Orthorhombic Zr2Ti2Fe2As3 from first principles

Zr2Ti2Fe2As3 was derived from Ti4Fe2As3 (Amm2; itself a constructed crystal) by replacing 50% of the Ti by Zr in an ordered pattern.

Structure relaxed by r2SCAN in our DFT code. Relaxed separately: the hybrid HSE06 (our DFT code) and PBEsol (our DFT code).

Computing times, on virtual CPUs of a shared AMD EPYC server
Method | k-points | One run
r2SCAN (our DFT code) | 9×6×6 | 2.1 min on 1 CPU
PBEsol (our DFT code) | 9×6×6 | 73 s on 1 CPU
v2-sregTM (VASP) | 9×6×6 | not given
r2SCAN (our DFT code, second run) | 9×6×6 | 71 s on 1 CPU
HSE06 (our DFT code) | 9×6×6 | 93 s on 8 CPUs
PBEsol+DMFT (w2dynamics) | 10×6×6 | not given
One run is the wall time to compute the 9-atom cell from scratch, at fixed geometry with those k-points, plus any analysis of its bands, orbitals and charges, which differs between methods. DMFT's k-points and times are for primitive cells, which can have fewer atoms, and one run covers its bands and all the iterations of its loop.

The properties listed below are for a state with no moment on Fe. HSE06 tends to make a metal's bands too wide and its moments too large, so a GGA is often nearer to measurement. The density of states is a broadened average over interpolated bands, and can be 20% or more from the value at the Fermi level itself.

The crystal is orthorhombic (Amm2). Its primitive cell in JSON:
{"lattice_angstrom": [[3.7873, 0.0, 0.0], [0.0, 5.4733, 3.3272], [0.0, -5.4733, 3.3272]], "species": ["Ti", "Ti", "Zr", "Zr", "Fe", "Fe", "As", "As", "As"], "fractional": [[0.0, 0.0037, 0.0037], [0.5, 0.3641, 0.3641], [0.0, 0.5789, 0.1554], [0.0, 0.1554, 0.5789], [0.5, 0.8351, 0.5915], [0.5, 0.5915, 0.8351], [0.0, 0.6242, 0.6242], [0.5, 0.2435, 0.918], [0.5, 0.918, 0.2435]]}

Property | r2SCAN | HSE06 | PBEsol
Formation energy (eV/atom) | −0.712 | −0.552 | −0.851
Volume per atom (Å³) | 15.33 | 15.12 | 14.99
Bulk modulus (GPa) | 173 | n/a | 178
Density of states within 0.4 eV of E_F (states/eV per atom) | 0.83 | 0.51 | 0.89
Shear modulus (GPa) | 76 | n/a | 81

It has no band gap in r2SCAN, and the states at the Fermi level are mainly Fe d and Ti d. It has none in HSE06 either. Dynamical mean-field theory (PBEsol+DMFT in w2dynamics; U = 6.6 eV and J = 0.82 eV on Fe d; U = 3.7 eV and J = 0.57 eV on Ti d; a static U of 2 eV on As p) describes the paramagnet at 600 K. Such results depend on U and J, and some true Mott insulators stay metals. The paramagnet is a Fermi liquid. It has a mass enhancement of 1.5 and no large unscreened d moment.

At 0 K, PBEsol finds no imaginary vibration at the zone centre.